Relaxed surfaces of Cu3AsO4 (I-42m)

Miller indices refer to the conventional cell with roughly a = 4.6 Å, c = 9.1 Å. A slab's termination, or an adsorbate's site, needn't be the most stable one. Unless it was free, the lattice is the bulk crystal's, which may come from another functional.

A (112) slab (4 As, 12 Cu and 16 O atoms), relaxed in RPBE with the first 16 atoms held:
32
Lattice="5.7563 0 0 0 6.6704 0 0 0 23.2421" pbc="T T F"
As 3.824 0 9.788
Cu 0.946 1.668 9.788
Cu 3.824 3.335 9.788
Cu 0.946 5.003 9.788
O 2.151 0 10.371
O 4.66 1.444 10.382
O 4.66 5.226 10.382
O 1.893 3.335 10.735
Cu 1.891 0 12.507
Cu 4.77 1.668 12.507
As 1.891 3.335 12.507
Cu 4.77 5.003 12.507
O 2.727 1.891 13.101
O 0.219 3.335 13.09
O 2.727 4.78 13.101
O 5.717 0 13.454
As 5.733 3.335 6.641
Cu 0.502 0 7.503
O 0.797 1.902 7.48
O 0.797 4.768 7.48
O 4.235 3.335 7.626
Cu 2.729 2.036 7.684
Cu 2.729 4.634 7.684
O 3.76 0 8.06
As 5.613 0 15.256
O 3.962 0 15.699
O 0.74 1.411 15.84
Cu 2.62 2.023 15.759
Cu 0.079 3.335 15.761
Cu 2.62 4.647 15.759
O 0.74 5.26 15.84
O 3.912 3.335 15.999

A (112) slab (4 As, 12 Cu and 16 O atoms), relaxed in RPBE with the first 16 atoms held:
32
Lattice="5.7563 0 0 0 6.6704 0 0 0 23.2421" pbc="T T F"
O 3.912 3.335 5.993
O 0.74 1.411 6.152
Cu 2.62 2.023 6.233
Cu 0.079 3.335 6.231
Cu 2.62 4.647 6.233
O 0.74 5.26 6.152
O 3.962 0 6.293
As 5.613 0 6.736
O 5.717 0 8.538
O 2.727 1.891 8.891
O 0.219 3.335 8.902
O 2.727 4.78 8.891
Cu 1.891 0 9.485
Cu 4.77 1.668 9.485
As 1.891 3.335 9.485
Cu 4.77 5.003 9.485
O 1.799 3.335 11.244
O 2.352 0 11.525
O 4.747 1.445 11.693
O 4.747 5.226 11.693
Cu 0.953 1.341 12.206
Cu 0.953 5.33 12.206
As 3.948 0 12.297
Cu 3.332 3.335 12.439
O 3.686 0 13.992
O 3.951 3.335 14.327
Cu 2.385 1.998 14.403
Cu 2.385 4.673 14.403
Cu 0.314 0 14.662
O 0.559 1.905 14.994
O 0.559 4.766 14.994
As 5.33 3.335 15.551

A (112) slab with O added as an adsorbate (3 As, 9 Cu and 13 O atoms), relaxed in RPBE with the first 12 atoms held:
25
Lattice="5.7563 0 0 0 6.6704 0 0 0 20.5237" pbc="T T F"
As 3.901 0 5.379
O 4.703 1.435 6.233
O 4.703 5.236 6.233
O 2.379 0 6.328
Cu 4.353 3.335 6.268
Cu 0.889 1.303 6.406
Cu 0.889 5.367 6.406
O 1.828 3.335 6.793
Cu 1.891 0 8.538
Cu 4.77 1.668 8.538
As 1.891 3.335 8.538
Cu 4.77 5.003 8.538
O 2.727 1.87 9.007
O 2.727 4.801 9.007
O 0.226 3.336 9.088
O 5.574 0.001 9.628
As 5.591 0 11.399
O 2.056 3.335 11.727
Cu 0.256 3.335 11.945
O 3.908 0 11.968
O 0.688 1.363 12.011
Cu 3.034 1.794 11.976
Cu 3.032 4.877 11.976
O 0.689 5.307 12.009
O 4.246 3.336 12.338

A (112) slab with O added as an adsorbate (8 As, 24 Cu and 33 O atoms), relaxed in RPBE with the first 32 atoms held:
65
Lattice="5.7563 6.6704 0 -5.7563 6.6704 0 0 0 23.2421" pbc="T T F"
As -0.023 3.335 5.391
As -0.023 10.006 5.391
O 0.797 1.902 6.23
O 0.797 4.768 6.23
O 0.797 8.573 6.23
O 0.797 11.438 6.23
Cu -5.254 6.67 6.253
Cu 0.502 6.67 6.253
O -1.522 3.335 6.376
Cu -3.028 4.634 6.434
Cu 2.729 4.634 6.434
Cu -3.028 8.707 6.434
Cu 2.729 8.707 6.434
O -1.522 10.006 6.376
O -1.997 6.67 6.81
O 3.76 6.67 6.81
Cu 0.946 1.668 8.538
Cu -1.932 3.335 8.538
Cu 0.946 5.003 8.538
As -1.932 6.67 8.538
As 3.824 6.67 8.538
Cu 0.946 8.338 8.538
Cu -1.932 10.006 8.538
Cu 0.946 11.673 8.538
O -1.097 1.444 9.132
O -1.097 5.226 9.132
O -3.605 6.67 9.121
O 2.151 6.67 9.121
O -1.097 8.115 9.132
O -1.097 11.896 9.132
O 1.893 3.335 9.485
O 1.893 10.006 9.485
As 1.88 3.327 11.276
As 1.815 10.046 11.257
Cu 2.273 6.655 11.646
O 0.159 10.04 11.724
O 2.765 4.737 11.789
O -3.094 4.799 11.825
Cu -3.481 6.735 11.752
O -2.969 8.615 11.839
O 2.67 8.634 11.832
Cu -1.059 11.857 11.79
O 0.276 3.293 11.908
Cu 4.487 7.939 12.04
Cu -1.053 8.149 11.996
Cu -1.27 5.501 12.136
O 0.256 6.719 12.542
O -5.654 6.633 12.588
Cu -0.477 3.535 13.811
O 2.495 6.787 14.309
As 0.615 6.729 14.362
As 0.121 13.096 14.412
Cu 2.823 8.643 14.732
Cu 2.859 4.937 14.824
O 0.882 4.98 14.752
Cu -2.334 5.364 14.795
O -0.877 11.766 14.806
O -2.029 3.562 14.872
O -3.985 6.366 14.872
O 0.782 8.477 14.855
O -1.086 6.873 14.982
O -0.3 1.299 15.083
Cu -1.106 8.911 15.088
Cu 1.451 2.128 15.223
O -2.745 9.76 15.305

A (112) slab with H added as an adsorbate (3 As, 9 Cu, 1 H and 12 O atoms), relaxed in RPBE with the first 12 atoms held:
25
Lattice="5.7563 0 0 0 6.6704 0 0 0 20.5237" pbc="T T F"
As 3.901 0 5.379
O 4.703 1.435 6.233
O 4.703 5.236 6.233
O 2.379 0 6.328
Cu 4.353 3.335 6.268
Cu 0.889 1.303 6.406
Cu 0.889 5.367 6.406
O 1.828 3.335 6.793
Cu 1.891 0 8.538
Cu 4.77 1.668 8.538
As 1.891 3.335 8.538
Cu 4.77 5.003 8.538
O 2.743 1.899 9.066
O 2.743 4.772 9.066
O 0.252 3.335 9.163
O 5.701 0 9.508
As 5.601 6.659 11.292
Cu 0.366 3.335 11.647
Cu 2.588 1.974 11.826
Cu 2.63 4.732 11.795
O 3.968 6.637 11.787
O 0.724 1.387 11.902
O 0.743 5.271 11.889
O 3.988 3.321 12.186
H 4.077 3.334 13.155

A (112) slab with OH added as an adsorbate (3 As, 9 Cu, 1 H and 13 O atoms), relaxed in RPBE with the first 12 atoms held:
26
Lattice="5.7563 0 0 0 6.6704 0 0 0 20.5237" pbc="T T F"
As 3.901 0 5.379
O 4.703 1.435 6.233
O 4.703 5.236 6.233
O 2.379 0 6.328
Cu 4.353 3.335 6.268
Cu 0.889 1.303 6.406
Cu 0.889 5.367 6.406
O 1.828 3.335 6.793
Cu 1.891 0 8.538
Cu 4.77 1.668 8.538
As 1.891 3.335 8.538
Cu 4.77 5.003 8.538
O 2.738 1.885 9.032
O 2.742 4.786 9.009
O 0.23 3.338 9.07
O 5.672 0.014 9.494
As 5.675 6.659 11.302
O 0.807 5.291 11.805
O 3.96 6.5 11.763
O 0.662 1.403 11.931
Cu 3.49 1.709 11.85
O 4.105 3.421 12.076
Cu 2.836 4.806 12.304
Cu 0.166 3.314 12.444
O 1.76 3.695 13.494
H 2.272 2.915 13.772

A (112) slab with OH added as an adsorbate (3 As, 9 Cu, 1 H and 13 O atoms), relaxed in RPBE with the first 12 atoms held:
26
Lattice="5.7563 0 0 0 6.6704 0 0 0 20.5237" pbc="T T F"
As 3.901 0 5.379
O 4.703 1.435 6.233
O 4.703 5.236 6.233
O 2.379 0 6.328
Cu 4.353 3.335 6.268
Cu 0.889 1.303 6.406
Cu 0.889 5.367 6.406
O 1.828 3.335 6.793
Cu 1.891 0 8.538
Cu 4.77 1.668 8.538
As 1.891 3.335 8.538
Cu 4.77 5.003 8.538
O 2.712 4.797 9.027
O 2.726 1.888 9.051
O 0.24 3.338 9.101
O 5.597 6.659 9.625
As 5.463 0.087 11.383
O 4.303 4.041 11.798
O 3.749 0.127 11.883
O 5.748 1.689 11.967
Cu 3.756 2.203 12.075
Cu 0.322 3.676 12.133
Cu 2.814 5.123 12.146
O 0.807 5.657 12.174
O 2.113 3.285 12.832
H 2.065 3.227 13.801

A (112) slab (3 As, 9 Cu and 12 O atoms), relaxed in RPBE with the first 12 atoms held:
24
Lattice="5.7563 0 0 0 6.6704 0 0 0 20.5237" pbc="T T F"
O 3.916 3.335 6.01
O 0.743 1.41 6.156
Cu 2.626 2.02 6.244
Cu 2.626 4.65 6.244
O 0.743 5.26 6.156
O 3.963 0 6.29
Cu 0.084 3.335 6.253
As 5.614 0 6.736
O 5.717 0 8.538
O 2.727 1.891 8.891
O 0.219 3.335 8.902
O 2.727 4.78 8.891
Cu 2.144 0.002 9.267
Cu 4.613 4.59 9.39
As 1.857 3.317 9.459
Cu 4.626 0.958 9.789
O 1.815 3.428 11.217
O 4.448 1.402 11.748
Cu 0.348 4.641 11.721
O 2.119 6.543 11.681
Cu 0.514 0.81 11.752
Cu 3.944 3.374 11.829
O 4.415 5.219 12.448
As 3.491 0.075 12.79

A (112) slab with C added as an adsorbate (8 As, 1 C, 24 Cu and 32 O atoms), relaxed in RPBE with the first 32 atoms held:
65
Lattice="5.7563 6.6704 0 -5.7563 6.6704 0 0 0 23.2421" pbc="T T F"
As -0.023 3.335 5.391
As -0.023 10.006 5.391
O 0.797 1.902 6.23
O 0.797 4.768 6.23
O 0.797 8.573 6.23
O 0.797 11.438 6.23
Cu -5.254 6.67 6.253
Cu 0.502 6.67 6.253
O -1.522 3.335 6.376
Cu -3.028 4.634 6.434
Cu 2.729 4.634 6.434
Cu -3.028 8.707 6.434
Cu 2.729 8.707 6.434
O -1.522 10.006 6.376
O -1.997 6.67 6.81
O 3.76 6.67 6.81
Cu 0.946 1.668 8.538
Cu -1.932 3.335 8.538
Cu 0.946 5.003 8.538
As -1.932 6.67 8.538
As 3.824 6.67 8.538
Cu 0.946 8.338 8.538
Cu -1.932 10.006 8.538
Cu 0.946 11.673 8.538
O -1.097 1.444 9.132
O -1.097 5.226 9.132
O -3.605 6.67 9.121
O 2.151 6.67 9.121
O -1.097 8.115 9.132
O -1.097 11.896 9.132
O 1.893 3.335 9.485
O 1.893 10.006 9.485
Cu -0.667 7.77 11.057
Cu -0.668 12.239 11.062
As 1.654 3.337 11.254
As 1.774 10.008 11.253
Cu -1.153 1.491 11.579
O -0.046 3.336 11.561
Cu -1.153 5.179 11.581
Cu -3.444 6.651 11.666
Cu 2.314 6.693 11.661
O 0.124 10.013 11.682
O -3.104 4.728 11.841
O 2.65 8.617 11.842
O 2.461 4.729 11.965
O -3.296 8.615 11.967
O 0.033 0.069 12.449
O 0.034 6.608 12.447
Cu 3.124 4.551 13.91
Cu -2.627 8.805 13.907
As -0.439 6.637 14.182
As 5.318 6.715 14.185
O 3.62 6.442 14.272
O -2.137 6.91 14.269
Cu -0.258 10.012 14.673
O 0.122 1.496 14.869
O 0.12 5.186 14.868
O 0.329 8.065 14.882
O 0.33 11.957 14.884
Cu -0.616 3.34 14.956
Cu -3.666 4.593 15.126
Cu 2.089 8.758 15.13
C -2.272 10.011 15.348
O -2.41 3.341 15.595
O -2.413 10.009 16.521

A (111) slab (7 As, 21 Cu and 28 O atoms), relaxed in r2SCAN with the first 20 atoms held:
56
Lattice="6.4714 0 0 -3.2357 9.7022 0 0 0 24.386" pbc="T T F"
O 0 2.905 10.349
O 3.236 2.762 10.753
Cu 0 8.623 10.883
As 3.236 8.623 10.883
O -1.832 9.562 11.215
O 1.832 9.562 11.215
Cu -1.618 5.928 11.646
Cu 1.618 5.928 11.646
O 3.236 7.216 11.874
O 0 7.073 12.278
Cu 0 3.232 12.408
As 3.236 3.232 12.408
O 1.832 4.171 12.74
O 4.639 4.171 12.74
Cu 1.618 0.537 13.171
Cu 4.854 0.537 13.171
O 3.236 1.826 13.399
O 0 1.683 13.804
As 0 7.544 13.934
Cu 3.236 7.544 13.934
O 3.236 4.196 7.32
As 0 9.574 7.37
Cu 2.024 2.807 7.453
Cu 4.447 2.807 7.453
O 0 3.564 7.709
O 1.841 0.9 7.945
O 4.63 0.9 7.945
Cu 0 0.547 8.053
O 0 8.468 8.737
Cu 3.236 4.02 9.214
Cu -1.268 7.046 9.191
Cu 1.268 7.046 9.191
As 0 4.228 9.269
O 3.236 8.078 9.273
O -1.409 5.172 9.639
O 1.409 5.172 9.639
Cu 1.698 1.577 9.889
Cu 4.774 1.577 9.889
O -1.414 8.478 14.157
O 1.414 8.478 14.157
O 0 6.123 14.872
Cu 1.869 4.904 15.12
Cu 4.603 4.904 15.12
O 3.236 6.248 15.39
As 0 2.162 15.462
Cu 3.236 2.735 15.716
O 1.348 3.16 15.763
O 5.123 3.16 15.763
O 3.236 0.951 16.278
O 0 0.743 16.393
Cu -1.373 9.492 16.567
Cu 1.373 9.492 16.567
Cu 0 7.509 17.146
As 3.236 6.636 17.211
O -1.865 7.749 17.242
O 1.865 7.749 17.242

A (111) slab (7 As, 21 Cu and 28 O atoms), relaxed in r2SCAN with the first 21 atoms held:
56
Lattice="6.4714 0 0 -3.2357 9.7022 0 0 0 24.6866" pbc="T T F"
O -1.832 9.562 10.453
O 1.832 9.562 10.453
Cu -1.618 5.928 10.883
Cu 1.618 5.928 10.883
O 3.236 7.216 11.111
O 0 7.073 11.516
Cu 0 3.232 11.646
As 3.236 3.232 11.646
O 1.832 4.171 11.978
O 4.639 4.171 11.978
Cu 1.618 0.537 12.408
Cu 4.854 0.537 12.408
O 3.236 1.826 12.637
O 0 1.683 13.041
As 0 7.544 13.171
Cu 3.236 7.544 13.171
O -1.403 8.483 13.503
O 1.403 8.483 13.503
Cu 1.618 4.849 13.934
Cu 4.854 4.849 13.934
O 0 6.137 14.162
As 3.236 0.023 6.745
Cu 0 0.721 7.344
O 1.866 0.945 7.376
O 4.605 0.945 7.376
O 0 8.419 8.008
As 0 4.081 8.331
Cu -1.258 7.014 8.415
Cu 1.258 7.014 8.415
O 3.236 8.021 8.521
Cu 3.236 4.871 8.924
O -1.378 5.151 8.897
O 1.378 5.151 8.897
Cu 1.535 1.767 9.099
Cu 4.936 1.767 9.099
O 0 2.944 9.711
O 3.236 2.66 10.043
Cu 0 8.581 10.055
As 3.236 8.629 10.104
Cu 3.236 1.619 14.532
O 3.236 6.052 14.456
As 0 1.997 14.75
O 1.421 2.969 15.003
O 5.051 2.969 15.003
O 0 0.551 15.619
Cu -1.3 9.167 16.037
Cu 1.3 9.167 16.037
O 3.236 0.743 16.108
As 3.236 6.437 16.15
Cu -1.213 4.246 16.489
Cu 1.213 4.246 16.489
O -1.896 7.414 16.541
O 1.896 7.414 16.541
Cu 0 6.987 16.626
O 3.236 4.9 16.861
O 0 5.257 17.411

A (103) slab (10 As, 30 Cu and 40 O atoms), relaxed in r2SCAN with the first 30 atoms held:
80
Lattice="8.5595 0 0 2.4463 8.8189 0 0 0 26.8265" pbc="T T F"
O 9.083 3.259 11.4
O 10.306 7.668 11.4
Cu 2.441 4.072 11.51
Cu 3.664 8.481 11.51
O 3.666 2.387 11.621
O 4.889 6.797 11.621
Cu 5.497 3.224 12.145
Cu 6.721 7.633 12.145
O 6.961 1.788 12.501
O 8.184 6.197 12.501
As 8.554 2.376 12.779
As 9.777 6.785 12.779
O 1.057 1.051 13.057
O 2.28 5.461 13.057
Cu 3.051 1.528 13.413
Cu 4.274 5.937 13.413
O 5.414 4.277 13.937
O 6.637 8.686 13.937
Cu 6.108 0.68 14.048
Cu 7.331 5.09 14.048
O 8.555 3.405 14.158
O 9.779 7.815 14.158
Cu 1.828 4.242 14.682
Cu 3.051 8.651 14.682
O 3.291 2.806 15.038
O 4.515 7.215 15.038
As 4.884 3.394 15.316
As 6.108 7.803 15.316
O 5.947 2.069 15.595
O 7.17 6.479 15.595
As 8.324 4.795 7.233
O 8.469 8.741 7.204
As 7.739 0.389 7.37
O 6.947 3.863 7.563
O 1.091 3.681 7.754
Cu 4.961 1.237 7.865
O 2.187 7.675 8.002
Cu 3.929 7.388 8.384
Cu 7.438 7.563 8.414
Cu 2.387 4.363 8.848
O 8.338 5.831 8.834
O 3.919 2.338 8.886
O 5.581 6.718 8.918
O 7.683 1.239 9.039
Cu 0.827 2.34 9.113
Cu 6.675 2.975 9.248
Cu 9.82 6.835 9.641
O 1.914 0.873 10.065
O 3.506 5.137 10.092
Cu 6.37 0.562 10.187
As 3.514 1.391 10.242
Cu 8.491 4.715 10.338
As 5.086 5.754 10.252
O 4.576 0.076 10.606
O 6.145 4.453 10.601
Cu 9.114 6.512 15.796
Cu 7.752 2.844 16.058
Cu 2.114 1.726 16.16
O 0.363 0.98 16.372
O 3.523 0.081 16.604
O 1.89 5.287 16.559
O 4.809 4.42 16.671
Cu 3.801 6.087 16.869
O 9.318 8.337 17.315
O 8.358 3.915 17.635
As 8.4 0.075 17.767
Cu 4.73 0.847 17.819
Cu 6.018 5.244 17.922
O 3.366 7.605 17.997
As 9.752 4.828 18.089
Cu 8.068 7.408 18.424
Cu 6.941 2.975 18.478
Cu 5.098 7.39 18.632
Cu 3.957 2.982 18.792
O 2.287 3.764 18.915
O 5.479 2.038 18.978
Cu 1.373 2.147 19.049
O 8.453 1.055 19.133
O 9.438 6.088 19.092
O 6.61 6.54 19.092

A (213) slab (6 As, 18 Cu and 24 O atoms), relaxed in r2SCAN with the first 18 atoms held:
48
Lattice="5.6023 0 0 1.8688 10.0601 0 0 0 24.4089" pbc="T T F"
O 4.546 0.51 10.542
Cu 3.733 2.429 10.468
Cu 0.932 3.99 10.893
As 3.733 5.551 11.318
O 1.862 2.187 11.357
O 4.546 4.046 11.504
Cu 6.535 7.112 11.743
O 2.11 5.401 11.869
O 4.546 6.754 12.241
Cu 3.733 8.673 12.168
Cu 4.666 0.174 12.592
As 1.865 1.735 13.017
O 1.862 8.431 13.056
O 2.677 0.23 13.204
Cu 4.666 3.296 13.442
O 5.843 1.585 13.568
O 2.677 2.938 13.941
Cu 1.865 4.857 13.867
O 0.568 2.602 7.046
As 5.299 4.118 7.486
Cu 4.987 1.299 7.686
Cu 1.94 1.643 7.842
O 3.356 0.393 8.016
O 4.081 3.284 8.45
Cu 2.463 4.043 8.807
O 6.325 4.662 8.875
O 6.388 8.276 9.031
Cu 5.976 6.464 9.327
As 5.426 9.603 9.505
O 3.727 6.129 9.708
Cu 2.492 7.666 9.749
Cu 0.692 1.313 9.985
O 3.902 9.26 10.144
O 5.604 4.554 14.745
Cu 4.518 6.234 14.651
As 1.755 7.951 14.721
O 2.581 6.461 14.818
O 5.707 7.863 15.115
Cu 4.57 9.599 15.56
O 2.691 9.036 15.652
O 4.04 0.73 15.931
Cu 0.335 0.821 15.95
Cu 2.735 1.959 16.207
As 5.695 4.043 16.424
O 0.931 2.545 16.523
O 4.14 3.682 16.96
Cu 2.665 4.737 17.026
O 6.512 5.233 17.278
